Relaxed structures from a DFT study of the CsCl-type RuAl(110) / 3.2 Cl atoms per nm² / CsCl-type RuAl(110) junction

They can include metastable forms and reference structures, such as a clean host or a free molecule. Learned potentials proposed many of the starting structures, and made any amorphous part.

The stack (Al49Cl2Ru49), relaxed in r2SCAN under constraints:
100
Lattice="7.3069 0 0 2.4356 8.6113 0 0 0 33" pbc="T T F"
Ru 3.653 0 6.5
Al 6.089 0.861 6.5
Ru 1.218 1.722 6.5
Al 3.653 2.583 6.5
Ru 6.089 3.445 6.5
Al 1.218 4.306 6.5
Ru 3.653 5.167 6.5
Al 6.089 6.028 6.5
Ru 8.525 6.889 6.5
Al 3.653 7.75 6.5
Ru 0 0 8.609
Al 2.436 0.861 8.609
Ru 4.871 1.722 8.609
Al 7.307 2.583 8.609
Ru 2.436 3.445 8.609
Al 4.871 4.306 8.609
Ru 7.307 5.167 8.609
Al 2.436 6.028 8.609
Ru 4.871 6.889 8.609
Al 7.307 7.75 8.609
Ru 3.654 0.008 10.706
Al 6.079 0.873 10.689
Ru 1.22 1.729 10.709
Al 3.656 2.592 10.722
Ru 6.09 3.45 10.718
Al 1.233 4.302 10.693
Ru 3.663 5.177 10.71
Al 6.097 6.034 10.701
Ru 8.532 6.888 10.711
Al 3.659 7.757 10.699
Ru 7.286 0.027 12.77
Al 2.444 0.882 12.817
Ru 4.894 1.729 12.825
Al 7.319 2.583 12.846
Ru 2.442 3.476 12.828
Al 4.874 4.308 12.841
Ru 7.327 5.14 12.788
Al 2.443 6.042 12.838
Ru 4.882 6.906 12.809
Al 7.313 7.748 12.819
Al 6.164 6.038 14.784
Al 3.595 7.827 14.765
Al 6.117 0.852 14.947
Al 3.631 2.553 14.868
Al 8.519 4.297 14.945
Ru 1.248 1.717 14.957
Ru 6.059 3.473 15.025
Ru 3.634 5.2 14.952
Ru 8.517 6.889 14.957
Ru 6.106 8.608 14.966
Cl 4.32 6.64 16.987
Al 2.492 0.953 17.094
Ru 4.921 1.706 17.086
Al 7.484 2.473 17.092
Ru 2.566 3.488 17.086
Cl 5.084 3.94 17.106
Ru 7.194 5.089 17.086
Al 2.134 5.956 17.096
Al 7.355 7.72 17.091
Ru 2.499 8.532 17.079
Al 6.126 0.844 19.214
Ru 1.249 1.707 19.227
Ru 6.062 3.465 19.163
Al 1.214 4.286 19.223
Ru 3.644 5.173 19.231
Ru 8.535 6.883 19.225
Ru 6.115 8.597 19.21
Al 3.634 2.534 19.301
Al 6.168 6.04 19.367
Al 3.617 7.804 19.373
Ru 4.904 1.716 21.347
Al 7.333 2.576 21.345
Ru 2.456 3.464 21.345
Al 4.888 4.299 21.349
Al 2.454 6.032 21.346
Ru 7.301 0.013 21.382
Al 2.452 0.868 21.365
Ru 7.333 5.136 21.371
Ru 4.89 6.893 21.354
Al 7.322 7.737 21.362
Al 6.105 0.857 23.455
Ru 1.234 1.719 23.455
Al 3.669 2.58 23.455
Ru 6.105 3.441 23.455
Al 1.234 4.302 23.455
Ru 3.669 5.163 23.455
Al 6.105 6.024 23.455
Ru 8.541 6.885 23.455
Al 3.669 7.746 23.455
Ru 6.105 8.608 23.455
Al 2.451 0.857 25.565
Ru 4.887 1.719 25.565
Al 7.323 2.58 25.565
Ru 2.451 3.441 25.565
Al 4.887 4.302 25.565
Ru 7.323 5.163 25.565
Al 2.451 6.024 25.565
Ru 4.887 6.885 25.565
Al 7.323 7.746 25.565
Ru 2.451 8.608 25.565

The stack (Al49Cl2Ru49), relaxed in r2SCAN under constraints:
100
Lattice="7.3069 0 0 2.4356 8.6113 0 0 0 33" pbc="T T F"
Ru 3.653 0 6.5
Al 6.089 0.861 6.5
Ru 1.218 1.722 6.5
Al 3.653 2.583 6.5
Ru 6.089 3.445 6.5
Al 1.218 4.306 6.5
Ru 3.653 5.167 6.5
Al 6.089 6.028 6.5
Ru 8.525 6.889 6.5
Al 3.653 7.75 6.5
Ru 0 0 8.609
Al 2.436 0.861 8.609
Ru 4.871 1.722 8.609
Al 7.307 2.583 8.609
Ru 2.436 3.445 8.609
Al 4.871 4.306 8.609
Ru 7.307 5.167 8.609
Al 2.436 6.028 8.609
Ru 4.871 6.889 8.609
Al 7.307 7.75 8.609
Ru 3.659 0.003 10.719
Al 6.082 0.869 10.692
Ru 1.219 1.719 10.713
Al 3.653 2.583 10.688
Ru 6.082 3.449 10.714
Al 8.506 4.319 10.693
Ru 3.653 5.165 10.723
Al 6.082 6.034 10.722
Ru 8.527 6.892 10.717
Al 3.687 7.727 10.68
Ru 2.489 8.573 12.727
Ru 4.853 1.731 12.808
Al 7.304 2.575 12.819
Ru 2.412 3.465 12.764
Ru 7.283 5.159 12.834
Al 7.314 7.738 12.833
Al 2.438 0.876 12.865
Al 4.859 4.325 12.858
Al 2.434 6.023 12.855
Ru 4.883 6.914 12.866
Al 6.23 0.743 14.661
Al 3.534 2.67 14.821
Ru 6.055 3.408 14.931
Al 8.504 4.322 14.876
Ru 3.718 0.046 14.986
Ru 1.215 1.728 14.974
Ru 3.622 5.166 15.001
Al 6.064 6.024 14.972
Ru 8.497 6.877 14.991
Al 3.666 7.752 14.953
Cl 5.234 1.556 16.542
Ru 7.253 0.011 17.061
Al 2.388 0.817 17.103
Ru 2.35 3.464 17.084
Al 4.783 4.449 17.106
Ru 7.256 5.082 17.085
Al 2.415 6.072 17.129
Ru 4.849 6.945 17.104
Al 7.27 7.594 17.15
Cl 7.499 2.831 17.476
Ru 1.175 1.743 19.208
Ru 6.106 3.46 19.235
Ru 3.67 5.172 19.246
Al 6.073 6.053 19.231
Ru 8.491 6.918 19.247
Al 3.617 7.759 19.219
Ru 3.616 0.03 19.257
Al 3.618 2.624 19.263
Al 6.072 0.798 19.371
Al 1.282 4.42 19.364
Ru 0.027 0.019 21.383
Al 2.444 0.896 21.39
Ru 4.869 1.773 21.354
Al 7.309 2.603 21.386
Ru 2.431 3.463 21.388
Al 4.852 4.348 21.387
Ru 7.288 5.194 21.383
Al 2.435 6.057 21.371
Ru 4.869 6.923 21.363
Al 7.313 7.782 21.387
Ru 3.649 0.025 23.475
Al 6.085 0.886 23.475
Ru 1.213 1.748 23.475
Al 3.649 2.609 23.475
Ru 6.085 3.47 23.475
Al 8.52 4.331 23.475
Ru 3.649 5.192 23.475
Al 6.085 6.053 23.475
Ru 8.52 6.914 23.475
Al 3.649 7.775 23.475
Ru 7.303 0.025 25.585
Al 2.431 0.886 25.585
Ru 4.867 1.748 25.585
Al 7.303 2.609 25.585
Ru 2.431 3.47 25.585
Al 4.867 4.331 25.585
Ru 7.303 5.192 25.585
Al 2.431 6.053 25.585
Ru 4.867 6.914 25.585
Al 7.303 7.775 25.585

The stack (Al49Cl2Ru49), relaxed in r2SCAN under constraints:
100
Lattice="7.3069 0 0 2.4356 8.6113 0 0 0 33" pbc="T T F"
Ru 3.653 0 6.5
Al 6.089 0.861 6.5
Ru 1.218 1.722 6.5
Al 3.653 2.583 6.5
Ru 6.089 3.445 6.5
Al 1.218 4.306 6.5
Ru 3.653 5.167 6.5
Al 6.089 6.028 6.5
Ru 8.525 6.889 6.5
Al 3.653 7.75 6.5
Ru 0 0 8.609
Al 2.436 0.861 8.609
Ru 4.871 1.722 8.609
Al 7.307 2.583 8.609
Ru 2.436 3.445 8.609
Al 4.871 4.306 8.609
Ru 7.307 5.167 8.609
Al 2.436 6.028 8.609
Ru 4.871 6.889 8.609
Al 7.307 7.75 8.609
Al 6.102 0.871 10.694
Ru 1.22 1.748 10.731
Al 3.66 2.578 10.699
Ru 6.089 3.438 10.697
Al 8.51 4.323 10.697
Ru 3.639 5.168 10.702
Al 6.093 6.031 10.714
Ru 8.527 6.898 10.722
Al 3.664 7.757 10.697
Ru 6.12 8.605 10.701
Al 2.423 0.773 12.713
Al 4.94 4.395 12.721
Ru 7.274 0.005 12.827
Al 7.276 2.599 12.822
Ru 2.457 3.435 12.85
Ru 7.328 5.147 12.839
Ru 4.842 6.893 12.838
Ru 4.833 1.718 12.877
Al 2.424 6.028 12.853
Al 7.275 7.734 12.865
Cl 3.85 2.806 14.609
Al 3.621 7.569 14.935
Al 6.046 0.791 14.982
Ru 6.008 3.439 15.001
Al 8.441 4.424 14.98
Ru 3.607 5.057 15
Al 6.073 6.047 14.956
Ru 8.507 6.919 14.981
Ru 6.04 8.597 15.023
Cl 1.585 1.532 15.543
Ru 0.068 0.02 17.099
Ru 4.872 1.703 17.111
Ru 7.279 5.14 17.083
Al 2.415 5.998 17.113
Ru 4.847 6.851 17.093
Al 7.324 7.727 17.132
Ru 2.406 3.383 17.154
Al 4.855 4.297 17.209
Al 7.191 2.644 17.264
Al 2.58 0.717 17.423
Al 6.095 0.851 19.22
Al 8.516 4.3 19.226
Al 6.091 5.998 19.23
Ru 8.54 6.889 19.219
Ru 1.204 1.706 19.276
Al 3.654 2.549 19.266
Ru 6.069 3.44 19.321
Ru 3.633 5.134 19.251
Al 3.665 7.712 19.252
Ru 6.147 8.548 19.358
Al 2.432 0.844 21.392
Ru 4.876 1.694 21.372
Al 7.311 2.558 21.397
Ru 2.433 3.424 21.371
Al 4.856 4.294 21.392
Ru 7.31 5.14 21.362
Al 2.433 6.009 21.362
Ru 4.878 6.867 21.368
Al 7.345 7.702 21.404
Ru 2.445 8.589 21.366
Al 6.093 0.836 23.475
Ru 1.222 1.697 23.475
Al 3.657 2.558 23.475
Ru 6.093 3.419 23.475
Al 1.222 4.28 23.475
Ru 3.657 5.142 23.475
Al 6.093 6.003 23.475
Ru 8.529 6.864 23.475
Al 3.657 7.725 23.475
Ru 6.093 8.586 23.475
Al 2.44 0.836 25.585
Ru 4.875 1.697 25.585
Al 7.311 2.558 25.585
Ru 2.44 3.419 25.585
Al 4.875 4.28 25.585
Ru 7.311 5.142 25.585
Al 2.44 6.003 25.585
Ru 4.875 6.864 25.585
Al 7.311 7.725 25.585
Ru 2.44 8.586 25.585

The stack (Al49Cl2Ru49), relaxed in r2SCAN under constraints:
100
Lattice="7.3069 0 0 2.4356 8.6113 0 0 0 33" pbc="T T F"
Ru 3.653 0 6.5
Al 6.089 0.861 6.5
Ru 1.218 1.722 6.5
Al 3.653 2.583 6.5
Ru 6.089 3.445 6.5
Al 1.218 4.306 6.5
Ru 3.653 5.167 6.5
Al 6.089 6.028 6.5
Ru 8.525 6.889 6.5
Al 3.653 7.75 6.5
Ru 0 0 8.609
Al 2.436 0.861 8.609
Ru 4.871 1.722 8.609
Al 7.307 2.583 8.609
Ru 2.436 3.445 8.609
Al 4.871 4.306 8.609
Ru 7.307 5.167 8.609
Al 2.436 6.028 8.609
Ru 4.871 6.889 8.609
Al 7.307 7.75 8.609
Al 6.091 0.855 10.71
Ru 1.211 1.728 10.707
Al 3.654 2.58 10.703
Ru 6.082 3.435 10.719
Al 8.507 4.31 10.704
Ru 3.651 5.17 10.717
Al 6.104 6.011 10.713
Ru 8.525 6.878 10.71
Al 3.646 7.761 10.682
Ru 6.094 8.607 10.704
Al 2.413 0.885 12.799
Ru 4.861 1.706 12.824
Al 7.312 2.567 12.849
Ru 2.427 3.462 12.786
Al 4.876 4.299 12.839
Ru 4.854 6.904 12.768
Al 7.317 7.722 12.81
Ru 2.442 8.581 12.803
Ru 7.307 5.136 12.865
Al 2.419 6.033 12.86
Al 6.175 0.832 14.812
Al 3.593 2.626 14.812
Al 6.014 6.036 14.78
Ru 3.673 0.008 14.942
Al 1.267 4.28 14.923
Al 3.671 7.742 14.895
Ru 1.243 1.709 14.998
Ru 3.672 5.176 14.986
Ru 8.504 6.923 15.039
Ru 6.098 3.443 15.06
Al 2.494 1.003 17.108
Cl 5.257 2.223 17.1
Al 7.623 2.774 17.107
Ru 2.591 3.519 17.105
Al 4.934 4.642 17.109
Al 2.663 6.079 17.108
Cl 7.384 6.269 17.097
Ru 5.021 7.091 17.102
Ru 7.411 8.536 17.106
Ru 2.573 8.587 17.1
Ru 1.242 1.713 19.218
Ru 6.102 3.453 19.171
Ru 3.674 5.18 19.234
Ru 8.504 6.92 19.174
Ru 3.671 0.017 19.278
Al 1.271 4.284 19.288
Al 3.666 7.747 19.306
Al 6.179 0.832 19.389
Al 3.592 2.635 19.389
Al 6.018 6.04 19.422
Al 2.414 0.892 21.418
Ru 4.863 1.718 21.378
Al 7.313 2.575 21.378
Ru 2.43 3.469 21.419
Al 4.876 4.311 21.39
Ru 7.307 5.145 21.352
Al 2.424 6.039 21.369
Ru 4.861 6.914 21.424
Al 7.32 7.731 21.41
Ru 2.442 8.59 21.405
Ru 3.651 0.002 23.495
Al 6.086 0.863 23.495
Ru 1.215 1.724 23.495
Al 3.651 2.585 23.495
Ru 6.086 3.446 23.495
Al 8.522 4.307 23.495
Ru 3.651 5.168 23.495
Al 6.086 6.029 23.495
Ru 8.522 6.891 23.495
Al 3.651 7.752 23.495
Ru 7.304 0.002 25.604
Al 2.433 0.863 25.604
Ru 4.868 1.724 25.604
Al 7.304 2.585 25.604
Ru 2.433 3.446 25.604
Al 4.868 4.307 25.604
Ru 7.304 5.168 25.604
Al 2.433 6.029 25.604
Ru 4.868 6.891 25.604
Al 7.304 7.752 25.604

The stack (Al48Cl2Ru48), relaxed in r2SCAN under constraints:
98
Lattice="7.3069 0 0 2.4356 8.6113 0 0 0 33" pbc="T T F"
Ru 3.653 0 6.5
Al 6.089 0.861 6.5
Ru 1.218 1.722 6.5
Al 3.653 2.583 6.5
Ru 6.089 3.445 6.5
Al 1.218 4.306 6.5
Ru 3.653 5.167 6.5
Al 6.089 6.028 6.5
Ru 8.525 6.889 6.5
Al 3.653 7.75 6.5
Ru 0 0 8.609
Al 2.436 0.861 8.609
Ru 4.871 1.722 8.609
Al 7.307 2.583 8.609
Ru 2.436 3.445 8.609
Al 4.871 4.306 8.609
Ru 7.307 5.167 8.609
Al 2.436 6.028 8.609
Ru 4.871 6.889 8.609
Al 7.307 7.75 8.609
Al 6.085 0.845 10.694
Ru 1.204 1.723 10.684
Al 3.651 2.577 10.701
Ru 6.073 3.447 10.701
Al 1.22 4.308 10.698
Ru 3.666 5.173 10.73
Al 6.078 6.029 10.737
Ru 8.534 6.887 10.71
Al 3.646 7.745 10.726
Ru 6.095 8.598 10.702
Al 2.44 0.914 12.671
Al 7.342 2.646 12.717
Ru 4.891 1.746 12.813
Ru 2.455 3.427 12.843
Ru 7.333 5.165 12.839
Al 2.45 6.021 12.824
Al 7.307 7.706 12.767
Ru 7.218 0.011 12.859
Al 4.892 4.331 12.858
Ru 4.835 6.937 12.903
Al 1.247 4.328 14.95
Al 6.186 5.827 14.947
Cl 7.296 1.062 14.953
Al 3.649 2.671 14.95
Ru 6.1 3.21 14.956
Ru 3.687 5.178 14.955
Ru 8.655 6.921 14.96
Cl 5.164 8.192 14.956
Ru 4.824 6.925 16.993
Ru 9.636 8.603 17.031
Ru 4.881 1.727 17.075
Ru 2.446 3.416 17.054
Al 4.883 4.313 17.054
Ru 7.324 5.159 17.052
Al 2.441 6.006 17.092
Al 7.295 7.696 17.147
Al 2.426 0.905 17.239
Al 7.329 2.634 17.197
Al 6.07 6.023 19.147
Al 6.078 0.845 19.196
Ru 1.2 1.72 19.231
Al 3.653 2.57 19.187
Ru 6.069 3.448 19.21
Al 8.523 4.304 19.189
Ru 3.662 5.171 19.177
Ru 8.527 6.883 19.202
Al 3.636 7.742 19.16
Ru 6.089 8.591 19.21
Al 2.435 0.857 21.313
Ru 4.866 1.716 21.306
Al 7.293 2.588 21.315
Ru 2.431 3.44 21.298
Al 4.856 4.308 21.303
Ru 7.292 5.165 21.288
Al 2.434 6.019 21.3
Ru 4.866 6.889 21.294
Al 7.31 7.741 21.313
Ru 2.436 8.607 21.303
Al 6.083 0.858 23.4
Ru 1.212 1.719 23.4
Al 3.648 2.58 23.4
Ru 6.083 3.441 23.4
Al 8.519 4.302 23.4
Ru 3.648 5.163 23.4
Al 6.083 6.024 23.4
Ru 8.519 6.886 23.4
Al 3.648 7.747 23.4
Ru 6.083 8.608 23.4
Al 2.43 0.858 25.509
Ru 4.865 1.719 25.509
Al 7.301 2.58 25.509
Ru 2.43 3.441 25.509
Al 4.865 4.302 25.509
Ru 7.301 5.163 25.509
Al 2.43 6.024 25.509
Ru 4.865 6.886 25.509
Al 7.301 7.747 25.509
Ru 9.737 8.608 25.509

The stack (Al48Cl2Ru48), relaxed in r2SCAN under constraints:
98
Lattice="7.3069 0 0 2.4356 8.6113 0 0 0 33" pbc="T T F"
Ru 3.653 0 6.5
Al 6.089 0.861 6.5
Ru 1.218 1.722 6.5
Al 3.653 2.583 6.5
Ru 6.089 3.445 6.5
Al 1.218 4.306 6.5
Ru 3.653 5.167 6.5
Al 6.089 6.028 6.5
Ru 8.525 6.889 6.5
Al 3.653 7.75 6.5
Ru 0 0 8.609
Al 2.436 0.861 8.609
Ru 4.871 1.722 8.609
Al 7.307 2.583 8.609
Ru 2.436 3.445 8.609
Al 4.871 4.306 8.609
Ru 7.307 5.167 8.609
Al 2.436 6.028 8.609
Ru 4.871 6.889 8.609
Al 7.307 7.75 8.609
Al 6.11 0.857 10.734
Ru 1.212 1.716 10.718
Al 3.658 2.581 10.693
Ru 6.103 3.449 10.709
Al 8.514 4.308 10.708
Ru 3.658 5.167 10.692
Al 6.085 6.031 10.721
Ru 8.515 6.888 10.692
Al 3.653 7.75 10.712
Ru 6.086 8.609 10.694
Al 4.837 4.274 12.75
Al 2.386 5.98 12.697
Al 7.376 7.839 12.731
Al 2.472 0.888 12.809
Ru 4.865 1.74 12.818
Al 7.297 2.584 12.827
Ru 2.43 3.468 12.823
Ru 4.877 6.918 12.81
Ru 7.247 5.215 12.947
Ru 2.524 8.572 12.928
Al 6.001 0.944 14.922
Ru 1.207 1.65 14.918
Al 3.64 2.588 14.929
Ru 6.069 3.481 14.932
Al 1.257 4.13 14.931
Cl 6.498 6.272 14.932
Ru 6.065 8.549 14.925
Cl 3.184 6.92 15.091
Ru 7.214 5.184 16.912
Ru 2.49 8.551 16.905
Ru 4.848 1.717 17.031
Al 7.279 2.554 17.033
Ru 2.406 3.431 17.037
Ru 4.858 6.904 17.022
Al 2.449 0.863 17.055
Al 4.809 4.251 17.114
Al 7.339 7.815 17.142
Al 2.34 5.93 17.173
Al 6.088 0.833 19.112
Ru 1.186 1.687 19.139
Al 8.483 4.282 19.143
Al 6.06 6.01 19.124
Al 3.634 7.726 19.119
Al 3.635 2.556 19.156
Ru 6.077 3.425 19.154
Ru 3.632 5.142 19.172
Ru 8.495 6.867 19.171
Ru 6.064 8.589 19.175
Ru 4.856 1.696 21.248
Ru 9.721 8.584 21.248
Al 2.408 0.845 21.262
Al 7.289 2.558 21.255
Ru 2.408 3.423 21.252
Al 4.853 4.274 21.266
Ru 7.281 5.151 21.254
Al 2.412 6.003 21.268
Ru 4.846 6.863 21.258
Al 7.28 7.734 21.27
Al 6.067 0.839 23.355
Ru 1.196 1.7 23.355
Al 3.631 2.562 23.355
Ru 6.067 3.423 23.355
Al 8.503 4.284 23.355
Ru 3.631 5.145 23.355
Al 6.067 6.006 23.355
Ru 8.503 6.867 23.355
Al 3.631 7.728 23.355
Ru 6.067 8.589 23.355
Al 2.414 0.839 25.464
Ru 4.849 1.7 25.464
Al 7.285 2.562 25.464
Ru 2.413 3.423 25.464
Al 4.849 4.284 25.464
Ru 7.285 5.145 25.464
Al 2.414 6.006 25.464
Ru 4.849 6.867 25.464
Al 7.285 7.728 25.464
Ru 9.72 8.589 25.464

The stack (Al48Cl2Ru48), relaxed in r2SCAN under constraints:
98
Lattice="7.3069 0 0 2.4356 8.6113 0 0 0 33" pbc="T T F"
Ru 3.653 0 6.5
Al 6.089 0.861 6.5
Ru 1.218 1.722 6.5
Al 3.653 2.583 6.5
Ru 6.089 3.445 6.5
Al 1.218 4.306 6.5
Ru 3.653 5.167 6.5
Al 6.089 6.028 6.5
Ru 8.525 6.889 6.5
Al 3.653 7.75 6.5
Ru 0 0 8.609
Al 2.436 0.861 8.609
Ru 4.871 1.722 8.609
Al 7.307 2.583 8.609
Ru 2.436 3.445 8.609
Al 4.871 4.306 8.609
Ru 7.307 5.167 8.609
Al 2.436 6.028 8.609
Ru 4.871 6.889 8.609
Al 7.307 7.75 8.609
Ru 3.67 0.008 10.716
Al 6.076 0.869 10.718
Ru 1.214 1.721 10.698
Al 3.652 2.581 10.708
Ru 6.09 3.441 10.719
Al 1.216 4.294 10.715
Ru 3.637 5.165 10.695
Al 6.076 6.034 10.698
Ru 8.53 6.883 10.709
Al 3.679 7.736 10.693
Al 2.417 0.857 12.795
Al 7.314 2.568 12.808
Ru 2.433 3.444 12.833
Al 4.848 4.346 12.759
Ru 7.287 5.164 12.815
Al 2.444 6.024 12.826
Ru 4.889 6.878 12.843
Al 7.318 7.75 12.83
Ru 2.466 8.591 12.769
Ru 4.832 1.755 12.863
Al 6.279 0.696 14.817
Al 8.526 4.349 14.841
Ru 3.657 0.093 14.913
Ru 1.311 1.72 14.94
Al 3.667 7.691 14.924
Ru 3.624 5.069 14.969
Al 6.07 6.075 14.955
Ru 8.518 6.869 14.957
Cl 4.732 2.342 15.252
Ru 7.308 0.112 17.037
Ru 2.213 3.517 17.04
Al 7.289 7.755 17.033
Al 2.492 0.853 17.074
Ru 7.235 5.132 17.059
Al 2.406 6.108 17.07
Ru 4.855 6.953 17.051
Cl 7.257 2.618 17.213
Al 4.693 4.484 17.16
Ru 1.113 1.798 19.094
Al 3.576 2.65 19.146
Ru 6.047 3.467 19.091
Ru 8.474 6.959 19.146
Ru 3.607 0.071 19.17
Ru 3.604 5.228 19.215
Al 6.047 6.085 19.165
Al 3.608 7.803 19.172
Al 6.011 0.839 19.266
Al 8.516 4.433 19.266
Ru 7.281 0.059 21.295
Al 2.388 0.926 21.279
Ru 4.819 1.801 21.271
Al 7.262 2.637 21.284
Ru 2.389 3.489 21.291
Al 4.823 4.363 21.29
Ru 7.24 5.223 21.292
Al 2.373 6.095 21.296
Ru 4.825 6.949 21.286
Al 7.272 7.809 21.292
Ru 3.604 0.057 23.384
Al 6.039 0.918 23.384
Ru 1.168 1.779 23.384
Al 3.604 2.64 23.384
Ru 6.039 3.501 23.384
Al 8.475 4.363 23.384
Ru 3.604 5.224 23.384
Al 6.039 6.085 23.384
Ru 8.475 6.946 23.384
Al 3.604 7.807 23.384
Ru 7.257 0.057 25.494
Al 2.386 0.918 25.494
Ru 4.822 1.779 25.494
Al 7.257 2.64 25.494
Ru 2.386 3.501 25.494
Al 4.822 4.363 25.494
Ru 7.257 5.224 25.494
Al 2.386 6.085 25.494
Ru 4.822 6.946 25.494
Al 7.257 7.807 25.494

The stack (Al48Cl2Ru48), relaxed in r2SCAN under constraints:
98
Lattice="7.3069 0 0 2.4356 8.6113 0 0 0 33" pbc="T T F"
Ru 3.653 0 6.5
Al 6.089 0.861 6.5
Ru 1.218 1.722 6.5
Al 3.653 2.583 6.5
Ru 6.089 3.445 6.5
Al 1.218 4.306 6.5
Ru 3.653 5.167 6.5
Al 6.089 6.028 6.5
Ru 8.525 6.889 6.5
Al 3.653 7.75 6.5
Ru 0 0 8.609
Al 2.436 0.861 8.609
Ru 4.871 1.722 8.609
Al 7.307 2.583 8.609
Ru 2.436 3.445 8.609
Al 4.871 4.306 8.609
Ru 7.307 5.167 8.609
Al 2.436 6.028 8.609
Ru 4.871 6.889 8.609
Al 7.307 7.75 8.609
Ru 3.652 0.025 10.717
Al 6.094 0.863 10.725
Ru 1.222 1.713 10.705
Al 3.656 2.586 10.723
Ru 6.07 3.445 10.705
Al 1.219 4.304 10.707
Ru 3.656 5.169 10.71
Al 6.105 6.025 10.69
Ru 8.547 6.89 10.69
Al 3.648 7.766 10.705
Al 7.342 2.664 12.726
Al 7.285 7.689 12.708
Al 2.437 0.882 12.836
Ru 2.451 3.429 12.828
Al 4.868 4.299 12.842
Ru 7.31 5.169 12.825
Al 2.44 6.029 12.8
Ru 4.877 6.91 12.793
Ru 7.283 0.029 12.931
Ru 4.913 1.68 12.948
Cl 6.121 0.814 14.828
Al 6.033 5.936 14.848
Al 8.482 4.316 14.941
Ru 3.62 5.231 14.936
Ru 8.533 6.866 14.871
Al 3.825 7.748 14.922
Ru 1.069 1.731 14.955
Al 3.517 2.678 14.961
Ru 6.023 3.356 15.001
Ru 7.279 5.39 16.997
Al 2.478 6.068 17.037
Ru 4.925 7.015 17.043
Al 2.17 0.998 17.076
Ru 4.768 1.88 17.127
Al 7.268 2.81 17.149
Ru 2.374 3.515 17.061
Al 4.82 4.43 17.056
Cl 7.18 7.93 17.17
Ru 3.583 0.106 19.067
Ru 8.388 7.065 19.05
Ru 1.117 1.836 19.205
Al 3.555 2.717 19.198
Ru 5.991 3.576 19.173
Al 8.434 4.447 19.156
Ru 3.544 5.317 19.17
Al 3.557 7.863 19.162
Al 6.016 1.057 19.289
Al 5.959 6.082 19.272
Ru 7.214 0.11 21.281
Al 2.346 0.98 21.293
Ru 4.754 1.856 21.308
Al 7.196 2.721 21.308
Ru 2.338 3.577 21.288
Al 4.775 4.442 21.291
Ru 7.231 5.301 21.293
Al 2.338 6.16 21.275
Ru 4.772 7.033 21.293
Al 7.207 7.883 21.273
Ru 3.558 0.135 23.389
Al 5.994 0.996 23.389
Ru 1.122 1.857 23.389
Al 3.558 2.718 23.389
Ru 5.994 3.58 23.389
Al 8.429 4.441 23.389
Ru 3.558 5.302 23.389
Al 5.994 6.163 23.389
Ru 8.429 7.024 23.389
Al 3.558 7.885 23.389
Ru 7.212 0.135 25.498
Al 2.34 0.996 25.498
Ru 4.776 1.857 25.498
Al 7.212 2.718 25.498
Ru 2.34 3.58 25.498
Al 4.776 4.441 25.498
Ru 7.212 5.302 25.498
Al 2.34 6.163 25.498
Ru 4.776 7.024 25.498
Al 7.212 7.885 25.498

The stack (Al48Cl2Ru48), relaxed in r2SCAN under constraints:
98
Lattice="7.3069 0 0 2.4356 8.6113 0 0 0 33" pbc="T T F"
Ru 3.653 0 6.5
Al 6.089 0.861 6.5
Ru 1.218 1.722 6.5
Al 3.653 2.583 6.5
Ru 6.089 3.445 6.5
Al 1.218 4.306 6.5
Ru 3.653 5.167 6.5
Al 6.089 6.028 6.5
Ru 8.525 6.889 6.5
Al 3.653 7.75 6.5
Ru 0 0 8.609
Al 2.436 0.861 8.609
Ru 4.871 1.722 8.609
Al 7.307 2.583 8.609
Ru 2.436 3.445 8.609
Al 4.871 4.306 8.609
Ru 7.307 5.167 8.609
Al 2.436 6.028 8.609
Ru 4.871 6.889 8.609
Al 7.307 7.75 8.609
Al 6.091 0.855 10.701
Ru 1.21 1.732 10.711
Al 3.656 2.577 10.703
Ru 6.089 3.433 10.715
Al 8.52 4.313 10.7
Ru 3.657 5.162 10.711
Al 6.075 6.033 10.707
Ru 8.524 6.891 10.704
Al 3.666 7.745 10.709
Ru 6.087 8.609 10.714
Ru 0.024 0 12.799
Al 2.411 0.873 12.815
Ru 4.87 1.697 12.819
Ru 2.429 3.446 12.798
Al 4.885 4.281 12.843
Ru 7.277 5.162 12.794
Al 2.43 6.036 12.8
Al 7.319 7.726 12.814
Al 7.304 2.581 12.872
Ru 4.874 6.888 12.855
Al 6.116 0.798 14.8
Al 3.646 2.585 14.8
Al 8.505 4.361 14.78
Al 6.111 6.016 14.921
Al 3.612 7.749 14.93
Ru 3.649 5.171 14.963
Ru 8.545 6.874 14.963
Ru 6.091 8.583 14.978
Ru 1.224 1.711 15.084
Ru 6.093 3.453 15.055
Ru 7.097 0.093 17.08
Al 2.358 0.396 17.084
Cl 5.67 2.226 17.078
Cl 1.403 3.027 17.077
Al 4.891 4.764 17.08
Ru 7.397 5.168 17.077
Al 2.522 6.188 17.081
Ru 7.079 7.641 17.087
Ru 1.232 1.723 19.083
Ru 6.087 3.46 19.11
Ru 3.653 5.182 19.21
Al 6.119 6.019 19.238
Ru 8.543 6.878 19.201
Al 3.604 7.762 19.231
Ru 6.084 8.589 19.202
Al 6.116 0.805 19.357
Al 3.649 2.589 19.361
Al 8.503 4.366 19.376
Ru 4.867 1.701 21.342
Al 7.303 2.587 21.309
Al 4.892 4.281 21.337
Ru 4.872 6.887 21.308
Ru 0.024 0.007 21.357
Al 2.411 0.882 21.361
Ru 2.434 3.459 21.357
Ru 7.281 5.167 21.364
Al 2.426 6.045 21.372
Al 7.322 7.732 21.359
Ru 3.655 0.005 23.448
Al 6.091 0.866 23.448
Ru 1.22 1.727 23.448
Al 3.655 2.588 23.448
Ru 6.091 3.449 23.448
Al 1.22 4.311 23.448
Ru 3.655 5.172 23.448
Al 6.091 6.033 23.448
Ru 8.527 6.894 23.448
Al 3.655 7.755 23.448
Ru 0.002 0.005 25.557
Al 2.437 0.866 25.557
Ru 4.873 1.727 25.557
Al 7.309 2.588 25.557
Ru 2.437 3.449 25.557
Al 4.873 4.311 25.557
Ru 7.309 5.172 25.557
Al 2.437 6.033 25.557
Ru 4.873 6.894 25.557
Al 7.309 7.755 25.557
